Relaxed surfaces of Cr3Te2Se2 (C2/m)

Miller indices refer to the conventional cell with roughly a = 13.8 Å, b = 3.9 Å, c = 6.7 Å, beta = 116.6°. A slab's termination, or an adsorbate's site, needn't be the most stable one. Unless it was free, the lattice is the bulk crystal's, which may come from another functional.

A (001) slab (6 Cr, 4 Se and 4 Te atoms, net moment 20 μB), relaxed in r2SCAN:
14
Lattice="3.8818 0 0 1.9409 6.8917 0 0 0 23.8627" pbc="T T F"
Te 1.941 3.858 7.118
Cr 3.882 5.782 7.783
Se 3.882 0.518 7.853
Cr 3.882 2.92 8.927
Se 3.882 5.199 10.197
Cr 1.941 6.839 10.344
Te 1.941 1.993 10.717
Te 1.941 6.859 13.146
Cr 1.941 2.014 13.519
Se 3.882 3.653 13.666
Cr 3.882 5.932 14.935
Se 1.941 1.443 16.01
Cr 3.882 3.07 16.079
Te 1.941 4.994 16.745

A (51-1) slab (15 Cr, 10 Se and 10 Te atoms, net moment 50 μB), relaxed in r2SCAN:
35
Lattice="7.7143 0 0 0.195 9.2267 0 0 0 23.9931" pbc="T T F"
Te 0.425 5.749 7.144
Se 4.147 5.593 7.185
Cr 5.985 3.978 7.513
Te 0.308 2.011 7.608
Cr 0.515 8.489 7.722
Se 4.321 2.179 7.822
Cr 2.464 3.87 7.804
Se 2.285 8.118 9.419
Te 6.132 8.181 9.415
Cr 4.059 6.302 9.584
Cr 6.044 1.764 9.664
Cr 0.538 6.336 9.941
Te 6.161 4.509 10.179
Se 2.325 4.554 10.175
Se 0.078 1.392 11.61
Te 4.04 1.474 11.617
Cr 2.112 8.876 11.827
Cr 4.102 4.245 11.997
Cr 6.286 8.84 12.166
Te 4.163 7.016 12.376
Se 0.411 7.098 12.383
Se 5.878 3.935 13.818
Te 2.042 3.981 13.814
Cr 7.665 2.153 14.052
Cr 2.159 6.726 14.329
Cr 4.144 2.188 14.41
Te 2.071 0.309 14.578
Se 5.918 0.371 14.574
Cr 5.739 4.62 16.189
Se 3.882 6.311 16.171
Cr 7.688 0.001 16.271
Te 0.181 6.479 16.385
Cr 2.218 4.512 16.48
Te 0.064 2.741 16.849
Se 4.056 2.897 16.808

A (100) slab (6 Cr, 4 Se and 4 Te atoms, net moment 20 μB), relaxed in r2SCAN:
14
Lattice="3.8818 0 0 0 6.6665 0 0 0 26.3549" pbc="T T F"
Te 0 2.639 8.429
Se 1.941 5.978 8.751
Cr 0 0.402 9.93
Cr 1.941 3.765 9.921
Se 1.941 1.571 11.538
Te 0 4.824 11.663
Cr 0 0.595 13.1
Cr 1.941 3.586 13.254
Te 1.941 6.024 14.692
Se 0 2.611 14.817
Cr 0 0.417 16.434
Cr 1.941 3.78 16.425
Se 0 4.87 17.604
Te 1.941 1.542 17.925

A (11-1) slab (12 Cr, 8 Se and 8 Te atoms, net moment 40 μB), relaxed in r2SCAN:
28
Lattice="7.1598 0 0 -3.2673 6.6602 0 0 0 26.5481" pbc="T T F"
Te 4.34 4.169 7.126
Se 2.261 0.645 7.256
Cr -0.511 5.094 8.226
Cr 4.204 1.737 8.442
Cr -3.189 6.602 8.364
Se 1.625 6.064 9.201
Te -0.354 2.526 9.287
Se 3.266 2.4 10.62
Te -1.856 5.758 10.584
Cr 3.87 0.089 11.461
Cr 1.012 1.649 11.617
Cr 5.391 3.213 11.711
Se 5.939 0.935 12.653
Te 0.706 4.204 12.691
Te 2.451 0.739 13.857
Se 4.377 4.008 13.895
Cr 4.925 1.729 14.837
Cr 2.145 3.293 14.931
Cr -0.713 4.853 15.088
Se -0.109 2.542 15.929
Te 1.745 5.844 15.964
Te 3.511 2.416 17.261
Se -1.736 5.539 17.347
Cr -1.047 3.205 18.106
Cr 3.078 5.001 18.184
Cr 0.4 6.508 18.322
Se 0.895 4.298 19.292
Te 5.977 0.773 19.423

A (110) slab (9 Cr, 6 Se and 6 Te atoms, net moment 30 μB), relaxed in r2SCAN:
21
Lattice="6.6665 0 0 -3.0504 6.4775 0 0 0 24.423" pbc="T T F"
Te 1.182 0.8 7.169
Se -1.262 3.511 7.739
Cr 3.515 1.962 7.837
Cr 3.818 5.203 8.616
Se 4.688 0.183 9.015
Cr -0.128 1.873 9.359
Te 2.325 3.191 9.894
Te -1.835 6.273 10.891
Cr 3.686 1.017 11.219
Se -1.068 2.585 11.668
Cr 3.616 4.151 12.211
Se 1.633 5.718 12.755
Cr -0.07 0.808 13.204
Te 2.4 2.03 13.532
Te -1.759 5.112 14.529
Cr 0.693 6.429 15.064
Se 5.595 1.642 15.408
Cr 3.414 3.1 15.807
Cr -2.949 6.341 16.586
Se 1.828 4.791 16.684
Te 2.434 1.025 17.254

A (021) slab (18 Cr, 12 Se and 12 Te atoms, net moment 60 μB), relaxed in r2SCAN:
42
Lattice="7.4185 0 0 -0.0962 11.6776 0 0 0 26.0889" pbc="T T F"
Te 5.492 5.83 7.19
Se 3.489 8.642 8.174
Cr 0.208 4.573 8.276
Se 2.494 3.723 8.464
Cr 3.138 6.127 8.623
Te 1.362 0.166 8.958
Cr 5.667 7.851 8.976
Te 0.683 6.742 9.779
Cr 3.404 10.415 9.934
Se 6.663 3.09 9.961
Cr 6.511 0.536 10.377
Cr 1.646 2.442 10.523
Se 5.793 9.786 10.573
Te 4.502 6.263 10.963
Te 3.968 1.093 11.423
Cr 6.856 4.971 11.7
Se 2.41 9.287 11.89
Cr 2.085 6.764 12.243
Se 1.742 4.242 12.397
Cr 4.739 8.57 12.559
Te 0.499 0.865 12.683
Te 7.026 7.203 13.406
Cr 2.69 11.175 13.53
Se 5.783 3.826 13.692
Cr 5.44 1.304 13.846
Se 5.019 10.459 14.199
Cr 0.67 3.097 14.389
Te 3.557 6.974 14.666
Te 3.023 1.805 15.125
Se 1.635 9.96 15.515
Cr 5.879 5.626 15.566
Cr 1.014 7.532 15.712
Se 0.862 4.977 16.128
Cr 4.025 9.33 16.155
Te 6.842 1.326 16.31
Cr 1.858 0.216 17.113
Te 6.163 7.901 17.131
Cr 4.387 1.941 17.466
Se 5.031 4.345 17.625
Cr 7.317 3.495 17.813
Se 3.94 11.103 17.915
Te 2.033 2.238 18.899

A (40-1) slab (12 Cr, 8 Se and 8 Te atoms, net moment 40 μB), relaxed in r2SCAN:
28
Lattice="3.8818 0 0 1.9409 11.9967 0 0 0 26.5923" pbc="T T F"
Se 1.941 10.342 7.144
Te 3.882 3.38 7.178
Cr 3.882 0.731 7.798
Cr 1.941 4.95 8.19
Te 3.882 6.995 8.72
Cr 3.882 9.976 8.73
Se 1.941 0.462 9.282
Se 1.941 4.206 10.577
Cr 1.941 6.735 10.82
Te 1.941 9.561 10.802
Cr 3.882 11.38 11.655
Cr 3.882 4.102 12.184
Te 3.882 1.272 12.372
Se 3.882 6.611 12.466
Se 3.882 10.531 14.126
Te 1.941 3.874 14.22
Cr 1.941 1.043 14.408
Cr 3.882 5.762 14.938
Te 1.941 7.58 15.791
Cr 1.941 10.406 15.773
Se 3.882 0.939 16.015
Se 3.882 4.683 17.311
Cr 3.882 7.165 17.863
Te 3.882 10.147 17.873
Cr 3.882 0.195 18.402
Cr 1.941 4.414 18.794
Te 1.941 1.765 19.414
Se 1.941 6.8 19.448

A (11-2) slab (15 Cr, 10 Se and 10 Te atoms, net moment 50 μB), relaxed in r2SCAN:
35
Lattice="7.1598 0 0 -2.215 8.959 0 0 0 26.7301" pbc="T T F"
Se 4.419 5.808 7.294
Te 2.589 2.882 8.247
Cr -0.774 7.013 8.191
Te 1.696 8.281 8.327
Cr 2.211 5.584 8.612
Cr 4.889 4.083 8.997
Se -1.795 8.668 9.649
Se -0.076 5.214 9.681
Cr 2.538 0.975 10.301
Cr 3.074 8.323 10.818
Te 5.035 2.142 10.935
Te 3.547 5.589 10.942
Cr -1.175 6.848 11.373
Se 1.527 2.47 12.095
Se 0.865 8.14 12.069
Cr 3.624 3.638 12.922
Te 4.517 8.366 13.271
Cr 6.424 2.173 13.365
Te -1.044 4.939 13.459
Cr 2.064 0.708 13.808
Se 4.162 1.876 14.635
Se 2.608 5.165 14.661
Cr 4.648 6.457 15.357
Te 0.653 2.204 15.795
Te -0.074 7.716 15.788
Cr 0.399 4.982 15.912
Cr 3.151 3.371 16.429
Se 3.549 8.091 17.049
Se 5.268 4.637 17.081
Cr 0.8 0.263 17.734
Cr 1.262 7.721 18.118
Te 1.778 5.024 18.403
Te 3.099 1.464 18.483
Cr 4.248 6.292 18.539
Se -0.945 7.497 19.437
